Relaxed structures: P3221 SiO2(01-11) on F-43m AlSb(110)

3 cells of SiO2(01-11) on 4 of AlSb(110), with [11-2-3] along [1-1-2]; the film is strained by +4.1% and +3.3% in the plane and −1.1% along its normal. The learned potential PET-MAD placed the film on the substrate, for up to three pairs of terminations. DFT then relaxed up to 6 Å on each side of the interface, with the rest of the substrate held and the rest of the film rigid, and the same atoms of each slab alone.

The interface (44 Al, 108 O, 44 Sb and 54 Si atoms), relaxed in r2SCAN+rVV10:
250
Lattice="4.3594 6.1652 0 -13.0783 6.1652 0 0 0 56" pbc="T T F"
Sb -2.184 1.735 6.741
Sb -10.903 7.9 6.741
Sb -6.543 7.9 6.741
Sb -2.184 7.9 6.741
Al -0.007 0.486 7.551
Al -8.726 6.652 7.551
Al -4.366 6.652 7.551
Al -0.007 6.652 7.551
Al -2.177 3.056 9.069
Al -10.896 9.221 9.069
Al -6.537 9.221 9.069
Al -2.177 9.221 9.069
Sb -8.717 4.606 9.208
Sb -4.357 4.606 9.208
Sb 0.002 4.606 9.208
Sb -8.717 10.772 9.208
Sb -2.178 1.571 11.322
Sb -10.897 7.736 11.322
Sb -6.538 7.736 11.322
Sb -2.178 7.736 11.322
Al -0.001 0.02 11.367
Al -8.72 6.186 11.367
Al -4.36 6.186 11.367
Al -0.001 6.186 11.367
Al -6.539 3.083 13.524
Al -2.18 3.083 13.524
Al 2.18 3.083 13.524
Sb -8.719 4.624 13.524
Sb -4.359 4.624 13.524
Sb 0 4.624 13.524
Al -6.539 9.248 13.524
Sb -8.719 10.789 13.524
Al 0 0 15.704
Sb -2.18 1.541 15.704
Al -8.719 6.165 15.704
Al -4.359 6.165 15.704
Al 0 6.165 15.704
Sb -10.899 7.706 15.704
Sb -6.539 7.707 15.704
Sb -2.18 7.707 15.704
Al -6.539 3.083 17.884
Al -2.18 3.083 17.884
Al 2.18 3.083 17.884
Sb -8.719 4.624 17.884
Sb -4.359 4.624 17.884
Sb 0 4.624 17.884
Al -6.539 9.248 17.884
Sb -8.719 10.789 17.884
Al 0 0 20.063
Sb -2.18 1.541 20.063
Al -8.719 6.165 20.063
Al -4.359 6.165 20.063
Al 0 6.165 20.063
Sb -10.899 7.706 20.063
Sb -6.539 7.707 20.063
Sb -2.18 7.707 20.063
Al -6.539 3.083 22.243
Al -2.18 3.083 22.243
Al 2.18 3.083 22.243
Sb -8.719 4.624 22.243
Sb -4.359 4.624 22.243
Sb 0 4.624 22.243
Al -6.539 9.248 22.243
Sb -8.719 10.789 22.243
Sb -2.135 7.627 24.333
Sb -2.167 1.538 24.424
Al 0.053 6.104 24.449
Al -8.741 6.189 24.393
Al -4.393 6.217 24.364
Sb -10.909 7.721 24.447
Sb -6.587 7.763 24.479
Al -8.725 12.317 24.454
Sb -4.403 4.568 26.448
Al -2.161 3.187 26.511
Sb -8.686 4.513 26.451
Al -2.189 9.11 26.493
Al -6.614 9.376 26.643
Sb 0.073 4.594 26.665
Al -10.833 9.168 26.7
Sb -8.785 10.919 26.764
Al -4.216 6.54 28.141
Sb -2.415 1.793 28.728
Al -0.181 6.296 28.699
Sb -10.715 7.31 28.721
Sb -6.576 7.608 28.671
Al -8.432 5.717 28.757
Sb -2.223 7.997 28.847
Al -0.237 0.177 28.99
O -7.921 4.803 30.148
O -10.009 8.429 30.226
O -0.095 5.635 30.312
Si -3.077 2.714 31.103
O -4.705 6.436 31.181
Si -6.014 7.398 31.159
Si -8.873 11.459 31.196
O -7.491 10.564 31.251
O 0.838 2.79 31.526
O -3.389 4.247 31.539
Si -0.536 6.44 31.621
O 0.056 7.964 31.629
Si -10.615 9.003 31.598
Si -7.916 5.14 31.723
O -2.148 6.587 31.7
O -1.736 2.23 31.824
O 2.995 4.361 31.791
O -7.209 6.606 31.926
O -5.646 8.798 31.865
Si -3.492 5.787 32.045
O -9.478 5.241 32.146
Si -6.253 10.258 32.229
O 0.059 0.364 32.271
Si -0.257 1.945 32.357
O -7.206 4.057 32.733
O -10.174 8.103 32.878
O -0.083 5.673 32.964
O -3.748 5.987 33.635
O -6.688 10.21 33.762
O -0.278 2.473 33.874
Si -7.028 3.646 34.306
Si -9.974 7.744 34.434
O -5.472 3.321 34.621
Si 0.146 5.679 34.553
O -2.864 2.973 34.695
O -5.828 7.081 34.747
O -8.438 7.327 34.695
O -3.551 8.478 34.694
O 1.678 5.262 34.772
Si -4.215 6.982 34.835
O -8.796 11.255 34.781
O -10.927 6.51 34.9
Si -7.196 11.181 34.93
Si -1.27 3.068 34.991
O -7.421 4.954 35.213
O -0.151 7.12 35.214
O -0.865 4.615 35.256
O -10.301 9.075 35.307
Si -4.276 2.543 35.379
Si 2.931 4.516 35.431
Si -7.215 6.568 35.406
O -0.957 2.128 36.247
O -3.864 6.238 36.247
O -6.77 10.348 36.247
O -4.246 2.887 36.978
O 3.02 4.942 36.978
O -7.152 6.997 36.978
Si -0.648 2.137 37.833
Si -3.554 6.247 37.833
Si -6.46 10.357 37.833
O -6.596 3.518 38.01
O 0.67 5.573 38.01
O -9.502 7.628 38.01
O 0.943 1.921 38.066
O -1.963 6.031 38.066
O -4.869 10.141 38.066
Si -4.986 3.537 38.255
Si 2.28 5.592 38.255
Si -7.892 7.647 38.255
O -1.075 3.575 38.44
O -11.247 5.63 38.44
O -3.981 7.685 38.44
O -1.519 0.937 38.502
O -4.425 5.047 38.502
O -7.332 9.157 38.502
Si -0.752 5.147 38.675
Si -10.924 7.202 38.675
Si -3.658 9.257 38.675
O -4.624 2.618 39.531
O 2.642 4.673 39.531
O -7.53 6.728 39.531
O -0.647 5.432 40.262
O -10.819 7.487 40.262
O -3.553 9.542 40.262
Si -4.314 2.627 41.117
Si 2.951 4.682 41.117
Si -7.221 6.737 41.117
O -0.091 1.953 41.293
O -2.723 2.411 41.349
O -2.997 6.063 41.293
O -5.629 6.521 41.349
O -5.903 10.173 41.293
O -8.536 10.631 41.349
Si -1.386 6.082 41.539
Si -11.558 8.137 41.539
Si -4.293 10.192 41.539
O -4.741 4.065 41.723
O 2.525 6.12 41.723
O -7.648 8.175 41.723
O 2.08 3.482 41.786
O -8.092 5.537 41.786
O -0.826 7.592 41.786
Si -1.512 1.527 41.958
Si -4.418 5.637 41.958
Si -7.325 9.747 41.958
O -1.025 5.163 42.814
O -11.197 7.218 42.814
O -3.931 9.273 42.814
O -1.407 1.812 43.545
O -4.313 5.922 43.545
O -7.219 10.032 43.545
O -3.773 2.553 44.424
Si -0.633 5.148 44.378
O -6.68 6.663 44.424
Si -10.805 7.203 44.378
Si -3.539 9.258 44.378
O -9.586 10.773 44.424
O 0.901 4.756 44.487
O -9.271 6.811 44.487
O -2.005 8.866 44.487
Si -2.213 2.401 44.789
Si -5.12 6.511 44.789
Si -8.026 10.621 44.789
O -8.24 4.513 45.02
O -0.974 6.568 45.02
O -11.146 8.623 45.02
Si 2.163 4.061 45.22
Si -8.009 6.116 45.22
Si -0.743 8.171 45.22
O -1.532 3.936 45.297
O -11.704 5.991 45.297
O -4.438 8.046 45.297
O -2.024 1.34 45.95
O -4.931 5.45 45.95
O -7.837 9.56 45.95
O -4.946 2.387 46.746
O 2.32 4.442 46.746
O -7.852 6.497 46.746
Si -1.498 4.311 47.236
Si -11.67 6.366 47.236
Si -4.404 8.421 47.236
O -0.125 5.077 47.317
O -10.297 7.132 47.317
O -3.031 9.187 47.317
O 0.088 1.049 47.416
O -2.818 5.159 47.416
O -5.724 9.269 47.416
Si -1.511 1.326 47.5
Si -4.417 5.436 47.5
Si -7.324 9.546 47.5
O -1.652 2.885 47.927
O -4.559 6.996 47.927
O -7.465 11.106 47.927
Si -5.862 2.848 48.073
Si 1.404 4.903 48.073
Si -8.769 6.958 48.073
O -5.278 4.388 48.318
O 1.988 6.444 48.318
O -8.184 8.499 48.318
O 1.374 3.922 49.25
O -8.798 5.977 49.25
O -1.533 8.032 49.25

The strained slab of P3221 SiO2(01-11) alone (108 O and 54 Si atoms), relaxed in r2SCAN+rVV10:
162
Lattice="4.3594 6.1652 0 -13.0783 6.1652 0 0 0 32" pbc="T T F"
O 0.477 6.381 6.709
O -7.076 5.833 6.83
O -9.564 8.364 6.751
O 0.823 2.416 7.586
O -2.143 6.671 7.641
O -9.46 4.828 7.716
O -6.501 8.679 7.726
O -4.841 6.786 7.799
Si -6.433 7.058 7.773
Si -10.597 8.672 7.827
Si -0.483 6.654 7.854
O -7.805 10.956 7.948
O -1.883 2.694 7.98
Si -7.93 5.203 8.096
Si -6.403 10.194 8.249
Si -0.461 2.042 8.43
O -3.67 4.542 8.391
Si -3.467 6.168 8.369
O -0.789 0.456 8.611
Si -3.296 3.029 8.622
O 2.701 4.046 8.58
O -0.125 8.167 8.635
Si -9.197 11.24 8.668
O -7.401 3.927 9.006
O -7.432 6.519 9.01
O -0.386 5.654 9.206
O -10.467 7.703 9.184
O -3.4 6.578 9.93
O -6.337 10.339 9.887
O -0.303 2.599 9.959
O -2.903 2.969 10.633
Si -7.102 3.757 10.6
O -8.808 11.058 10.616
Si 0.047 5.713 10.721
Si -10.139 7.722 10.726
O -5.515 3.441 10.85
O 1.643 5.414 10.936
O -5.813 7.288 10.94
Si -7.105 11.139 11.043
Si -1.241 3.103 11.136
Si -4.205 7.237 11.14
O -8.58 7.552 11.094
O -11.069 6.506 11.325
O -3.63 8.753 11.302
O -7.443 5.134 11.363
O -0.203 7.153 11.417
Si -4.359 2.564 11.522
O -0.87 4.618 11.539
Si -7.244 6.735 11.503
O -10.549 9.128 11.455
Si 2.824 4.527 11.551
O -0.954 2.13 12.376
O -3.86 6.24 12.376
O -6.766 10.35 12.376
O -4.242 2.889 13.107
O 3.023 4.944 13.107
O -7.149 6.999 13.107
Si -0.644 2.138 13.962
Si -3.55 6.249 13.962
Si -6.457 10.359 13.962
O -6.593 3.52 14.138
O 0.673 5.575 14.138
O -9.499 7.63 14.138
O 0.947 1.923 14.194
O -1.959 6.033 14.194
O -4.866 10.143 14.194
Si -4.982 3.538 14.384
Si 2.284 5.593 14.384
Si -7.888 7.649 14.384
O -1.515 0.939 14.631
O -1.071 3.576 14.569
O -4.422 5.049 14.631
O -11.243 5.631 14.569
O -3.977 7.687 14.569
O -7.328 9.159 14.631
Si -0.748 5.149 14.803
Si -10.92 7.204 14.803
Si -3.654 9.259 14.803
O -4.62 2.619 15.659
O 2.645 4.675 15.659
O -7.527 6.73 15.659
O -0.643 5.434 16.39
O -10.815 7.489 16.39
O -3.549 9.544 16.39
Si -4.311 2.628 17.245
Si 2.955 4.684 17.245
Si -7.217 6.739 17.245
O -0.087 1.955 17.422
O -2.993 6.065 17.422
O -5.9 10.175 17.422
O -2.72 2.413 17.478
O -5.626 6.523 17.478
O -8.532 10.633 17.478
Si -1.383 6.083 17.667
Si -11.555 8.138 17.667
Si -4.289 10.194 17.667
O 2.084 3.484 17.914
O -4.738 4.066 17.852
O -8.088 5.539 17.914
O 2.528 6.122 17.852
O -0.822 7.594 17.914
O -7.644 8.177 17.852
Si -1.508 1.529 18.087
Si -4.415 5.639 18.087
Si -7.321 9.749 18.087
O -1.021 5.165 18.943
O -11.193 7.22 18.943
O -3.927 9.275 18.943
O -1.403 1.814 19.674
O -4.309 5.924 19.674
O -7.216 10.034 19.674
Si -0.629 5.15 20.507
Si -10.801 7.205 20.507
Si -3.535 9.26 20.507
O -3.77 2.555 20.553
O 0.904 4.758 20.616
O -6.676 6.665 20.553
O -9.267 6.813 20.616
O -2.002 8.868 20.616
O -9.582 10.775 20.553
Si -2.21 2.402 20.918
Si -5.116 6.512 20.918
Si -8.022 10.622 20.918
O -8.236 4.514 21.149
O -0.97 6.569 21.149
O -11.142 8.624 21.149
Si 2.167 4.063 21.349
Si -8.005 6.118 21.349
Si -0.739 8.173 21.349
O -1.528 3.938 21.426
O -11.7 5.993 21.426
O -4.434 8.048 21.426
O -2.021 1.341 22.079
O -4.927 5.451 22.079
O -7.833 9.562 22.079
O -4.942 2.388 22.874
O 2.323 4.443 22.874
O -7.849 6.498 22.874
Si -1.495 4.313 23.364
O -0.121 5.079 23.445
Si -11.667 6.368 23.364
O -10.293 7.134 23.445
Si -4.401 8.423 23.364
O -3.028 9.189 23.445
O 0.092 1.051 23.545
O -2.814 5.161 23.545
O -5.72 9.271 23.545
Si -1.507 1.327 23.628
Si -4.414 5.438 23.628
Si -7.32 9.548 23.628
O -1.649 2.887 24.056
O -4.555 6.997 24.056
O -7.461 11.107 24.056
Si -5.859 2.85 24.202
Si 1.407 4.905 24.202
Si -8.765 6.96 24.202
O -5.274 4.39 24.446
O 1.992 6.445 24.446
O -8.181 8.5 24.446
O 1.377 3.924 25.378
O -8.795 5.979 25.378
O -1.529 8.034 25.378
